Relaxed structures from a DFT study of interstitial O in amorphous In-Ga-Zn oxide (In:Ga:Zn = 3:1:1)

They can include metastable forms and reference structures, such as a clean host or a free molecule. Learned potentials proposed many of the starting structures, and made any amorphous part.

A periodic cell (Ga14In42O99Zn14), relaxed in r2SCAN:
169
Lattice="13.0419 0 0 0 13.0419 0 0 0 13.0419" pbc="T T T"
In 4.821 0.624 0.057
O 3.043 4.254 0.141
In 7.958 12.596 0.108
O 1.644 6.997 0.297
In 6.825 9.685 0.364
O 9.959 12.17 0.391
O 11.366 1.442 0.801
In 5.052 4.448 0.817
O 4.995 6.573 0.833
O 9.002 9.491 0.758
In 3.33 8.193 0.931
O 7.506 4.456 0.952
O 11.28 4.634 1.015
O 6.178 11.683 0.959
In 12.801 6.264 1.089
O 5.666 2.439 1.163
O 1.503 2.376 1.282
In 1.5 11.12 1.316
Ga 9.426 4.873 1.367
In 12.546 2.958 1.613
O 8.137 0.988 1.782
O 3.906 0.48 1.889
In 6.935 6.879 1.905
Ga 7.459 2.78 1.961
Zn 2.319 4.061 2.016
O 9.146 6.596 2.062
O 3.326 10.284 2.147
In 9.934 10.748 2.061
O 6.566 8.885 2.373
O 0.924 12.81 2.364
O 9.295 3.356 2.492
O 0.579 4.752 2.453
In 4.836 11.724 2.533
Zn 2.148 1.101 2.623
In 10.147 1.205 2.554
O 4.052 4.226 2.751
O 3.151 7.442 2.846
O 0.236 10.307 2.843
O 12.348 7.152 3.012
O 10.888 12.318 3.199
In 4.748 2.05 3.278
O 8.281 11.374 3.35
O 11.706 2.363 3.522
Zn 10.056 7.441 3.507
O 10.441 9.335 3.534
Zn 7.503 0.213 3.614
O 6.295 5.88 3.595
O 6.669 2.732 3.66
O 5.641 0.119 3.885
In 3.526 9.175 3.922
In 12.865 12.111 3.893
Ga 0.029 5.71 3.954
In 4.197 5.966 3.992
In 12.416 9.049 4.132
O 2.902 1.889 4.155
In 7.156 9.786 4.187
Zn 10.371 3.722 4.338
O 5.126 10.512 4.319
O 9.104 0.818 4.579
O 11.591 5.165 4.85
In 6.706 4.314 5.009
O 1.519 5.762 5.089
In 9.814 11.844 5.11
O 1.979 9.641 5.24
Zn 12.428 1.985 5.335
O 8.736 4.007 5.34
O 3.809 7.568 5.386
O 9.657 7.333 5.455
Zn 5.005 12.132 5.505
O 0.375 0.237 5.614
O 4.732 4.658 5.575
O 11.812 11.152 5.62
O 6.789 8.375 5.678
O 12.815 7.922 5.77
O 8.484 10.46 5.932
O 3.136 12.414 5.855
O 0.938 2.857 5.978
In 1.831 7.678 6.115
In 2.379 1.309 6.15
Zn 8.756 5.764 6.162
O 10.943 2.606 6.374
In 9.017 1.827 6.468
Ga 1.196 4.547 6.466
In 11.404 6.608 6.467
Zn 5.089 8.518 6.468
Zn 8.539 8.615 6.544
Ga 2.618 10.821 6.547
O 4.278 2.142 6.717
O 6.317 12.777 6.688
Ga 12.846 12.046 6.929
O 7.08 2.484 6.972
O 7.079 5.548 7.079
Ga 4.22 3.958 7.171
O 4.235 10.201 7.189
O 9.378 12.831 7.187
Zn 7.726 11.643 7.294
Ga 5.732 1.282 7.42
O 12.805 5.214 7.484
O 10.04 5.442 7.62
O 1.093 10.886 7.564
O 2.522 4.408 7.707
O 1.729 7.356 8.12
In 11.234 3.714 8.167
O 4.683 7.717 8.255
O 2.115 1.237 8.393
O 8.389 8.052 8.387
O 12.191 12.894 8.415
In 7.422 3.957 8.457
In 6.569 6.922 8.63
O 11.448 7.74 8.555
O 9.334 2.779 8.689
O 5.254 4.187 8.675
O 6.928 10.865 8.887
Zn 1.701 3.071 8.962
In 10.24 12.538 9.14
O 5.33 0.967 9.205
O 12.776 2.742 9.198
In 13.04 6.461 9.153
In 4.97 9.876 9.152
O 9.999 10.498 9.309
In 9.707 6.577 9.392
Ga 3.069 7.564 9.38
Zn 1.317 10.24 9.394
In 3.366 0.219 9.715
Ga 11.172 9.178 9.746
Ga 12.813 1.009 9.794
O 7.85 5.635 9.87
O 3.017 9.344 9.949
O 11.341 5.254 9.995
O 8.531 0.256 10.076
In 8.168 9.57 10.094
O 1.764 11.941 10.149
O 6.328 8.416 10.239
Ga 8.731 2.041 10.327
In 6.55 12.482 10.304
O 7.088 2.957 10.35
O 12.812 9.555 10.401
O 4.601 11.582 10.425
In 4.861 3.242 10.487
O 2.619 3.797 10.54
O 1.218 7.03 10.64
O 11.317 0.405 10.846
O 3.867 6.627 10.754
O 9.826 8.257 10.807
O 0.929 1.123 11.269
O 3.845 1.596 11.488
O 9.431 3.044 11.692
O 7.522 10.882 11.687
In 11.084 4.328 11.843
In 7.758 4.51 11.771
O 5.66 4.772 11.813
In 2.334 5.614 11.759
In 5.553 7.183 11.848
Zn 3.543 10.469 11.806
Ga 1.304 12.437 11.827
O 6.595 0.623 12.041
In 0.475 8.451 12.05
In 2.034 2.587 12.246
O 0.257 4.989 12.287
O 13.022 3.517 12.351
O 9.463 5.627 12.492
O 4.774 9.109 12.685
Ga 11.455 13.031 12.692
O 12.932 11.882 12.843
O 2.869 12.166 12.801
O 7.379 7.565 12.885
In 9.629 7.732 12.921
O 1.931 9.636 12.889
O 11.792 7.694 12.987

A periodic cell (Ga14In42O99Zn14), relaxed in HSE06:
169
Lattice="13.0419 0 0 0 13.0419 0 0 0 13.0419" pbc="T T T"
In 4.82 0.713 0.044
O 3.05 4.224 0.112
In 7.949 12.58 0.133
O 1.687 6.972 0.257
In 6.863 9.667 0.38
O 9.939 12.16 0.419
O 11.348 1.427 0.836
In 5.041 4.457 0.81
O 5.009 6.565 0.82
O 9.046 9.478 0.757
O 7.521 4.436 0.935
In 3.312 8.206 0.925
O 11.283 4.626 0.998
In 12.857 6.216 1.047
O 6.254 11.62 1.019
O 1.481 2.335 1.232
O 5.663 2.461 1.156
In 1.473 11.124 1.323
Ga 9.43 4.873 1.37
In 12.531 2.936 1.612
O 8.147 0.995 1.792
O 3.927 0.484 1.852
In 6.917 6.874 1.882
Ga 7.47 2.784 1.958
Zn 2.329 3.999 1.99
O 9.106 6.577 2.085
In 9.917 10.743 2.09
O 3.304 10.302 2.154
O 0.583 4.663 2.435
O 6.652 8.868 2.392
O 0.931 12.769 2.442
O 9.296 3.365 2.5
In 4.827 11.721 2.491
Zn 2.152 1.076 2.58
In 10.147 1.197 2.588
O 4.048 4.244 2.739
O 3.219 7.47 2.832
O 12.67 7.129 2.92
O 0.22 10.31 2.854
O 10.877 12.302 3.22
In 4.754 2.044 3.264
O 8.295 11.36 3.387
O 11.693 2.367 3.528
O 10.459 9.263 3.484
Zn 7.508 0.198 3.608
O 6.655 2.746 3.642
O 6.293 5.891 3.582
Zn 9.758 7.495 3.591
O 5.638 0.116 3.835
Ga 0.083 5.659 3.922
In 3.511 9.193 3.923
In 12.844 12.069 3.946
In 4.207 5.976 3.986
In 12.43 8.909 3.978
O 2.912 1.877 4.114
In 7.125 9.809 4.207
Zn 10.363 3.747 4.337
O 5.112 10.52 4.286
O 9.098 0.822 4.602
O 11.571 5.239 4.766
In 6.708 4.33 4.968
O 1.522 5.751 5.101
In 9.803 11.874 5.152
Zn 12.431 1.995 5.343
O 8.714 4.036 5.337
O 1.996 9.643 5.26
O 3.782 7.565 5.372
O 9.603 7.341 5.512
Zn 4.991 12.157 5.46
O 0.383 0.252 5.633
O 4.762 4.677 5.573
O 12.796 7.936 5.723
O 6.768 8.416 5.697
O 11.765 11.249 5.686
O 3.133 12.414 5.844
O 8.481 10.482 5.946
O 0.958 2.865 5.955
In 2.397 1.312 6.118
In 1.806 7.684 6.098
Zn 8.736 5.752 6.228
O 10.933 2.642 6.371
In 11.407 6.614 6.421
In 9.025 1.834 6.488
Ga 1.208 4.545 6.476
Zn 5.053 8.504 6.475
Zn 8.505 8.652 6.585
Ga 2.615 10.835 6.557
O 6.317 12.782 6.635
O 4.313 2.135 6.66
O 7.106 2.465 7.011
Ga 12.841 12.098 6.968
Ga 4.233 3.936 7.145
O 7.066 5.553 7.138
O 4.216 10.196 7.217
O 9.358 12.858 7.222
Zn 7.7 11.659 7.301
Ga 5.742 1.267 7.41
O 12.806 5.226 7.465
O 10.081 5.471 7.617
O 1.092 10.925 7.573
O 2.54 4.379 7.694
O 1.742 7.345 8.098
In 11.23 3.735 8.169
O 4.707 7.714 8.27
O 2.199 1.234 8.354
O 8.389 8.061 8.419
In 7.395 3.947 8.479
O 12.168 12.909 8.469
O 11.45 7.756 8.555
O 9.339 2.81 8.704
O 5.239 4.13 8.671
In 6.586 6.936 8.665
Zn 1.716 3.031 8.942
O 6.93 10.863 8.903
In 13.036 6.483 9.123
O 5.349 0.895 9.178
O 12.77 2.746 9.175
In 4.967 9.878 9.163
In 10.212 12.536 9.161
O 10 10.507 9.349
In 9.717 6.587 9.388
Ga 3.081 7.56 9.364
Zn 1.322 10.249 9.395
In 3.389 0.202 9.697
Ga 12.727 1.049 9.843
Ga 11.175 9.182 9.755
O 7.869 5.635 9.879
O 3.019 9.327 9.945
O 11.345 5.272 9.999
O 8.52 0.277 10.09
In 8.168 9.574 10.113
O 1.821 11.922 10.177
Ga 8.727 2.06 10.329
O 6.326 8.426 10.253
In 6.553 12.468 10.32
O 7.078 2.962 10.369
O 12.819 9.543 10.405
O 4.613 11.566 10.44
In 4.836 3.287 10.503
O 2.61 3.793 10.53
O 1.211 7.003 10.619
O 3.873 6.624 10.747
O 9.831 8.256 10.809
O 11.264 0.429 10.885
O 0.922 1.118 11.236
O 3.843 1.612 11.463
O 9.432 3.077 11.68
In 2.346 5.603 11.735
O 7.537 10.872 11.7
In 11.071 4.359 11.842
In 7.759 4.522 11.772
O 5.663 4.775 11.816
Zn 3.531 10.485 11.823
Ga 1.294 12.441 11.822
In 5.538 7.215 11.857
In 0.489 8.423 12.033
O 6.581 0.58 12.068
In 2.01 2.585 12.216
O 13.007 3.525 12.325
O 0.278 4.954 12.284
O 9.459 5.646 12.511
O 4.766 9.112 12.712
Ga 11.427 13.024 12.722
O 12.922 11.91 12.846
O 2.829 12.162 12.821
O 7.376 7.579 12.881
In 9.658 7.737 12.913
O 1.899 9.623 12.914
O 11.821 7.651 12.97

A periodic cell (Ga14In42O99Zn14, charge -1, net moment 1 μB), relaxed in r2SCAN:
169
Lattice="13.0419 0 0 0 13.0419 0 0 0 13.0419" pbc="T T T"
In 4.695 0.694 -0.001
O 3.066 4.234 0.108
In 7.909 12.598 0.129
O 1.688 6.925 0.222
In 6.884 9.631 0.369
O 9.899 12.164 0.524
O 9.071 9.448 0.719
O 11.372 1.378 0.839
In 5.047 4.467 0.788
O 4.999 6.59 0.837
O 11.34 4.46 0.946
In 12.918 5.997 0.896
In 3.324 8.172 0.906
O 7.483 4.497 0.953
O 6.268 11.57 1.03
O 5.65 2.454 1.13
O 1.445 2.307 1.175
Ga 9.488 4.818 1.282
In 1.471 11.138 1.321
In 12.538 2.841 1.739
O 8.101 0.987 1.793
O 3.905 0.478 1.864
Ga 7.456 2.793 1.927
In 6.968 6.803 1.856
Zn 2.36 3.936 1.998
O 9.183 6.528 2.034
O 3.304 10.327 2.142
In 9.864 10.706 2.127
O 9.296 3.341 2.442
O 6.712 8.814 2.393
O 0.612 4.566 2.465
In 4.847 11.726 2.5
O 0.889 12.774 2.485
Zn 2.133 1.058 2.552
In 10.113 1.137 2.572
O 4.074 4.258 2.727
O 12.728 7.046 2.752
O 3.157 7.482 2.833
O 0.218 10.296 2.836
In 4.753 2.06 3.243
O 10.868 12.259 3.26
O 8.258 11.374 3.408
O 10.423 9.188 3.471
Zn 7.478 0.23 3.647
O 11.635 2.316 3.592
O 6.673 2.734 3.628
O 6.324 5.898 3.6
Zn 9.727 7.407 3.595
In 12.422 8.792 3.812
O 5.613 0.129 3.86
Ga 0.09 5.653 3.876
In 3.468 9.224 3.917
O 2.87 1.958 4.033
In 4.218 6.014 3.961
In 12.841 12.018 4.012
In 7.132 9.774 4.216
Zn 10.346 3.753 4.285
O 5.118 10.503 4.289
O 9.076 0.85 4.602
O 11.53 5.272 4.676
In 6.702 4.299 4.99
O 1.526 5.763 5.065
In 9.786 11.911 5.195
O 8.738 4.034 5.317
O 1.949 9.683 5.263
Zn 12.394 1.995 5.424
O 3.773 7.608 5.368
O 4.747 4.72 5.54
O 9.557 7.331 5.507
Zn 4.979 12.12 5.477
O 12.77 7.903 5.617
O 0.392 0.288 5.656
O 3.102 12.413 5.723
O 6.741 8.419 5.75
O 11.742 11.313 5.771
O 0.963 2.902 5.853
In 2.396 1.334 6.032
O 8.474 10.476 5.96
In 1.774 7.697 6.064
Zn 8.717 5.738 6.237
O 10.936 2.66 6.45
In 11.382 6.601 6.394
In 9.003 1.892 6.499
O 4.323 2.171 6.534
Ga 1.18 4.56 6.45
Zn 5.014 8.569 6.481
Zn 8.505 8.655 6.599
Ga 2.568 10.884 6.551
O 6.305 12.791 6.622
O 7.029 2.541 6.888
Ga 12.812 12.199 7.033
Ga 4.228 3.961 7.095
O 7.027 5.57 7.106
O 4.193 10.277 7.209
O 9.295 12.886 7.234
Zn 7.678 11.661 7.301
Ga 5.716 1.3 7.352
O 12.787 5.253 7.425
O 2.549 4.449 7.64
O 10.06 5.461 7.624
O 1.077 11.016 7.611
O 1.703 7.431 8.08
O 2.352 1.257 8.249
In 11.212 3.723 8.286
O 4.648 7.771 8.272
O 8.366 8.067 8.418
O 12.083 0.01 8.47
In 7.34 3.963 8.466
O 11.422 7.816 8.472
O 9.187 2.848 8.64
O 5.2 4.144 8.645
In 6.541 6.96 8.635
O 0.02 2.655 8.803
Zn 1.908 3.031 8.878
O 6.91 10.881 8.899
O 5.367 0.943 9.14
In 13.008 6.544 9.076
In 4.944 9.899 9.167
In 10.175 12.521 9.181
O 9.958 10.484 9.263
In 9.708 6.604 9.388
Ga 3.013 7.607 9.39
Zn 1.29 10.335 9.431
In 3.403 0.213 9.685
Ga 11.165 9.204 9.716
Ga 12.518 1.18 9.946
O 7.837 5.667 9.868
O 11.386 5.402 9.997
O 2.974 9.389 9.967
O 8.524 0.325 10.141
In 8.158 9.573 10.111
O 6.303 8.443 10.247
O 1.751 12.042 10.176
Ga 8.746 2.124 10.344
O 11.37 2.664 10.257
In 6.557 12.506 10.301
O 7.041 2.98 10.375
O 12.803 9.562 10.402
O 4.598 11.593 10.45
In 4.85 3.276 10.504
O 2.671 3.832 10.467
O 1.2 7.031 10.589
O 3.828 6.656 10.748
O 9.842 8.278 10.804
O 11.305 0.045 10.954
O 0.75 1.234 11.329
O 3.751 1.628 11.422
In 2.273 5.583 11.695
O 7.541 10.891 11.691
O 9.334 3.073 11.799
In 11.248 4.199 11.754
In 7.769 4.569 11.767
O 5.662 4.835 11.793
In 5.53 7.188 11.837
Zn 3.519 10.486 11.83
Ga 1.256 12.553 11.834
In 0.479 8.427 12.042
O 6.499 0.579 12.072
In 1.864 2.746 12.171
O 0.345 4.449 12.276
O 9.549 5.594 12.487
O 4.778 9.12 12.695
O 7.397 7.528 12.846
O 2.825 12.201 12.798
Ga 11.422 12.916 12.786
O 11.856 7.531 12.923
In 9.703 7.684 12.907
O 1.926 9.605 12.915
O 12.978 11.871 12.915

A periodic cell (Ga14In42O99Zn14, charge -1, net moment 1 μB), relaxed in HSE06:
169
Lattice="13.0419 0 0 0 13.0419 0 0 0 13.0419" pbc="T T T"
O 3.068 4.23 0.085
In 7.906 12.573 0.149
O 1.687 6.92 0.225
In 6.914 9.611 0.383
O 9.89 12.15 0.53
O 9.1 9.439 0.718
In 5.035 4.487 0.792
O 5.01 6.591 0.839
O 11.361 1.364 0.87
O 7.499 4.478 0.933
O 11.333 4.459 0.927
In 12.912 5.999 0.893
In 3.308 8.179 0.906
O 5.644 2.486 1.116
O 6.338 11.515 1.09
O 1.415 2.321 1.16
Ga 9.481 4.82 1.276
In 1.456 11.138 1.326
In 12.512 2.847 1.74
O 3.926 0.493 1.822
O 8.109 0.991 1.795
Ga 7.463 2.794 1.92
In 6.974 6.806 1.851
Zn 2.341 3.95 1.97
O 9.166 6.511 2.049
In 9.856 10.7 2.138
O 3.29 10.345 2.152
O 9.296 3.345 2.443
O 6.778 8.799 2.407
Zn 2.139 1.059 2.509
O 0.591 4.565 2.456
In 4.838 11.728 2.455
O 0.908 12.759 2.508
In 10.11 1.13 2.594
O 4.049 4.272 2.718
O 12.747 7.042 2.747
O 3.198 7.505 2.827
O 0.238 10.3 2.874
In 4.751 2.055 3.232
O 10.863 12.254 3.266
O 10.445 9.174 3.447
O 8.276 11.359 3.432
Zn 7.483 0.206 3.64
O 11.625 2.32 3.593
O 6.653 2.745 3.604
O 6.315 5.892 3.577
Zn 9.71 7.415 3.599
O 5.608 0.124 3.81
In 12.428 8.779 3.794
Ga 0.087 5.649 3.873
In 3.463 9.235 3.918
O 2.885 1.918 4.021
In 4.227 6.017 3.955
In 12.832 12.026 4.017
In 7.117 9.784 4.219
Zn 10.326 3.761 4.279
O 5.113 10.507 4.255
O 9.074 0.837 4.618
O 11.529 5.272 4.672
In 6.708 4.309 4.95
O 1.507 5.759 5.07
In 9.783 11.907 5.21
O 8.716 4.047 5.314
O 1.974 9.665 5.289
Zn 12.392 2.008 5.433
O 3.763 7.594 5.356
Zn 4.968 12.135 5.431
O 4.773 4.717 5.531
O 9.559 7.32 5.514
O 12.773 7.895 5.6
O 0.385 0.287 5.662
O 6.735 8.439 5.746
O 0.974 2.895 5.846
O 11.735 11.335 5.774
O 3.104 12.408 5.752
In 2.402 1.327 6.03
O 8.481 10.478 5.965
In 1.773 7.686 6.065
Zn 8.715 5.729 6.265
In 11.389 6.596 6.379
In 9.004 1.87 6.521
O 4.34 2.152 6.521
O 10.919 2.657 6.465
Ga 1.179 4.552 6.45
Zn 5.002 8.545 6.484
Zn 8.501 8.653 6.594
Ga 2.577 10.877 6.57
O 6.32 12.786 6.559
O 7.049 2.512 6.921
Ga 12.811 12.202 7.04
Ga 4.238 3.936 7.072
O 7.03 5.572 7.144
O 4.189 10.253 7.229
Ga 5.728 1.269 7.339
Zn 7.662 11.657 7.299
O 9.293 12.883 7.257
O 12.791 5.257 7.426
O 2.562 4.419 7.614
O 10.084 5.475 7.625
O 1.076 11.019 7.613
O 1.721 7.399 8.075
O 2.378 1.251 8.248
In 11.198 3.731 8.286
O 4.673 7.76 8.287
O 8.37 8.073 8.426
In 7.322 3.952 8.473
O 11.429 7.828 8.481
O 12.078 13.031 8.493
O 5.187 4.108 8.637
O 9.183 2.863 8.661
In 6.563 6.967 8.656
O 13.038 2.649 8.787
Zn 1.909 3.018 8.867
O 6.91 10.872 8.909
O 5.387 0.848 9.105
In 13.005 6.554 9.067
In 4.943 9.896 9.174
In 10.165 12.523 9.201
O 9.959 10.495 9.304
In 9.711 6.612 9.38
Ga 3.028 7.604 9.382
Zn 1.293 10.347 9.442
In 3.424 0.212 9.678
Ga 11.164 9.206 9.729
O 7.85 5.666 9.869
Ga 12.513 1.176 9.95
O 11.381 5.424 9.996
O 2.978 9.379 9.959
O 8.512 0.333 10.144
In 8.156 9.573 10.118
O 1.778 12.047 10.189
Ga 8.707 2.131 10.347
O 11.428 2.705 10.252
O 6.306 8.441 10.258
In 6.557 12.483 10.315
O 7.01 2.992 10.387
O 12.8 9.563 10.415
In 4.811 3.361 10.521
O 2.639 3.854 10.467
O 4.601 11.577 10.456
O 1.18 7.03 10.589
O 3.819 6.66 10.759
O 9.838 8.274 10.802
O 11.285 0.079 10.968
O 0.763 1.237 11.315
O 3.764 1.666 11.393
In 11.238 4.23 11.743
In 2.256 5.599 11.695
O 7.546 10.873 11.701
O 9.337 3.106 11.762
In 7.77 4.58 11.762
O 5.667 4.862 11.801
In 5.517 7.211 11.85
Zn 3.519 10.501 11.847
Ga 1.26 12.559 11.838
In 0.477 8.422 12.038
O 6.494 0.53 12.096
In 1.828 2.771 12.158
O 0.337 4.468 12.276
O 9.544 5.612 12.492
O 4.767 9.117 12.72
O 2.806 12.199 12.809
Ga 11.409 12.917 12.797
O 7.389 7.537 12.851
O 11.863 7.532 12.927
In 9.715 7.688 12.898
O 1.903 9.596 12.935
O 12.973 11.892 12.916
In 4.702 0.793 13.022

A periodic cell (Ga14In42O99Zn14, charge -2), relaxed in r2SCAN:
169
Lattice="13.0419 0 0 0 13.0419 0 0 0 13.0419" pbc="T T T"
O 3.052 4.226 0.109
In 7.909 12.618 0.114
O 1.698 6.896 0.199
In 6.894 9.635 0.365
O 9.893 12.175 0.542
O 9.083 9.453 0.708
O 11.377 1.367 0.816
In 5.037 4.464 0.777
O 4.989 6.595 0.821
O 11.335 4.448 0.943
In 12.918 5.962 0.854
In 3.326 8.16 0.895
O 7.419 4.554 0.993
O 6.282 11.568 1.035
O 5.642 2.446 1.128
O 1.458 2.288 1.165
Ga 9.478 4.811 1.252
In 1.48 11.143 1.321
In 12.548 2.825 1.717
O 8.091 0.986 1.796
O 3.911 0.456 1.873
Ga 7.448 2.806 1.914
In 6.968 6.785 1.852
Zn 2.365 3.914 1.997
O 9.19 6.522 2.03
O 3.312 10.338 2.147
In 9.852 10.705 2.135
O 9.28 3.338 2.411
O 0.615 4.545 2.45
O 6.733 8.806 2.393
Zn 2.136 1.044 2.55
In 10.111 1.134 2.548
In 4.868 11.718 2.511
O 0.88 12.771 2.498
O 4.076 4.269 2.724
O 12.775 7.034 2.713
O 3.161 7.493 2.83
O 0.25 10.287 2.858
In 4.764 2.056 3.233
O 10.869 12.253 3.265
O 8.254 11.372 3.417
O 10.423 9.162 3.45
Zn 7.486 0.238 3.644
O 11.629 2.316 3.568
O 6.673 2.743 3.622
O 6.321 5.923 3.622
Zn 9.72 7.376 3.608
In 12.42 8.762 3.77
O 5.624 0.125 3.873
Ga 0.102 5.645 3.852
In 3.449 9.234 3.92
O 2.883 1.955 4.018
In 4.215 6.021 3.963
In 12.843 12.004 4.027
In 7.136 9.763 4.221
Zn 10.359 3.751 4.283
O 5.121 10.493 4.299
O 9.08 0.86 4.602
O 11.522 5.302 4.635
In 6.7 4.302 4.997
O 1.529 5.768 5.05
In 9.788 11.932 5.209
O 8.743 4.054 5.291
O 1.946 9.686 5.285
Zn 12.402 2.002 5.41
O 3.764 7.619 5.371
O 4.747 4.738 5.547
O 9.556 7.331 5.517
Zn 4.977 12.114 5.485
O 0.4 0.299 5.65
O 12.761 7.912 5.6
O 3.094 12.406 5.69
O 0.981 2.914 5.782
O 6.741 8.434 5.776
O 11.739 11.342 5.793
In 2.401 1.335 6.021
O 8.482 10.481 5.962
In 1.761 7.695 6.068
Zn 8.734 5.724 6.263
O 10.946 2.688 6.414
Ga 1.189 4.551 6.436
In 11.392 6.595 6.389
In 9.011 1.916 6.505
O 4.327 2.181 6.504
Zn 5.002 8.584 6.483
Zn 8.516 8.661 6.608
Ga 2.56 10.901 6.561
O 6.273 12.782 6.663
O 7.017 2.558 6.841
Ga 4.226 3.962 7.093
O 7.036 5.57 7.116
Ga 12.806 12.248 7.052
O 4.188 10.296 7.223
O 9.288 12.899 7.244
Ga 5.715 1.325 7.342
Zn 7.687 11.675 7.299
O 12.802 5.269 7.392
O 2.549 4.443 7.63
O 10.089 5.462 7.631
O 1.069 11.049 7.62
O 1.702 7.434 8.085
O 2.385 1.229 8.221
In 11.232 3.678 8.321
O 4.661 7.784 8.273
O 12.053 0.098 8.444
O 8.385 8.072 8.425
In 7.34 3.949 8.477
O 11.445 7.785 8.507
O 9.166 2.881 8.566
O 5.204 4.129 8.638
In 6.558 6.971 8.633
O 0.003 2.764 8.912
Zn 1.875 3.005 8.857
O 6.934 10.911 8.909
O 5.378 1.006 9.149
In 13.012 6.475 9.088
In 4.963 9.923 9.175
In 10.193 12.523 9.204
O 9.98 10.478 9.25
In 9.72 6.583 9.405
Ga 3.024 7.623 9.375
Zn 1.286 10.344 9.433
In 3.41 0.208 9.671
Ga 11.181 9.193 9.724
O 7.833 5.688 9.88
Ga 12.435 1.305 9.954
O 11.373 5.323 10.015
O 2.982 9.403 9.962
In 8.176 9.586 10.114
O 8.584 0.375 10.195
O 6.313 8.465 10.242
O 1.776 12.03 10.198
O 10.973 2.478 10.319
In 6.6 12.571 10.28
Ga 8.986 2.182 10.394
O 7.114 2.974 10.367
O 12.816 9.562 10.413
O 4.629 11.621 10.443
In 4.9 3.204 10.482
O 2.704 3.812 10.453
O 1.195 7.003 10.588
O 3.832 6.681 10.741
O 9.852 8.276 10.809
O 11.402 12.962 10.947
O 0.69 1.252 11.35
O 3.74 1.602 11.417
In 2.299 5.559 11.666
O 7.559 10.905 11.691
In 11.19 4.086 11.763
In 7.731 4.566 11.777
O 5.632 4.817 11.778
In 5.533 7.202 11.829
Zn 3.508 10.502 11.819
Ga 1.214 12.569 11.821
O 9.21 3.081 12.033
In 0.494 8.411 12.039
O 6.471 0.577 12.078
In 1.865 2.738 12.146
O 0.314 4.399 12.257
O 9.533 5.611 12.486
O 4.778 9.134 12.689
O 7.39 7.542 12.844
O 2.801 12.207 12.793
Ga 11.426 12.887 12.778
O 11.866 7.532 12.922
In 9.711 7.681 12.913
O 1.935 9.59 12.924
O 12.988 11.85 12.944
In 4.665 0.659 13.035
